Relaxed point defects in Cd2CuZnS4 (I-42m)

Each is one defect in a periodic cell, named by the atoms that it adds and removes. Nearby atoms may have rearranged, and its site needn't be the most stable one. Unless it was free, the lattice is the bulk crystal's, which may come from another functional.

One Cu vacancy (Cd12Cu5S24Zn6, net moment 0.6 μB), relaxed in r2SCAN:
47
Lattice="-2.822 8.4612 -5.4705 2.822 -8.4612 -5.4705 -5.6366 -16.9198 0" pbc="T T T"
Zn -2.818 -8.46 -10.94
S -4.223 -15.507 -9.769
S -4.249 -9.886 -9.759
S -1.387 -7.034 -9.759
S -1.414 -1.413 -9.769
Cd -5.611 -14.131 -8.253
Cd -0.026 -2.789 -8.253
Cd -2.857 -16.896 -8.25
Cd -2.832 -11.282 -8.202
Cd -5.672 -8.498 -8.165
Cd 0.036 -8.422 -8.165
Cd -2.805 -5.637 -8.202
Cd -2.78 -0.024 -8.25
S -4.208 -18.354 -6.668
S -1.427 -15.508 -6.662
S -4.198 -12.736 -6.654
S -1.433 -9.858 -6.662
S -4.204 -7.062 -6.662
S -1.438 -4.184 -6.654
S -4.209 -1.412 -6.662
S -1.429 1.434 -6.668
S -7.045 -9.871 -6.639
S 1.408 -7.048 -6.639
Cu -2.817 -19.752 -5.473
Cu -2.817 -14.122 -5.471
Zn -5.644 -11.279 -5.518
Cu -2.818 -8.46 -5.471
Zn 0.007 -5.641 -5.518
Cu -2.82 -2.798 -5.471
Zn 0 0 -5.474
Cu -2.82 2.832 -5.473
Zn 0.006 -11.272 -5.427
Zn -5.643 -5.647 -5.427
S -4.219 -21.125 -4.286
S -4.21 -15.499 -4.268
S -1.442 -12.73 -4.284
S -4.204 -9.858 -4.286
S -1.433 -7.062 -4.286
S -4.195 -4.189 -4.284
S -1.427 -1.421 -4.268
S -1.418 4.205 -4.286
Cd -5.676 -14.138 -2.699
Cd -2.815 -11.275 -2.733
Cd -2.821 -5.645 -2.733
Cd 0.039 -2.782 -2.699
S -4.24 -12.67 -1.191
S -1.396 -4.25 -1.191
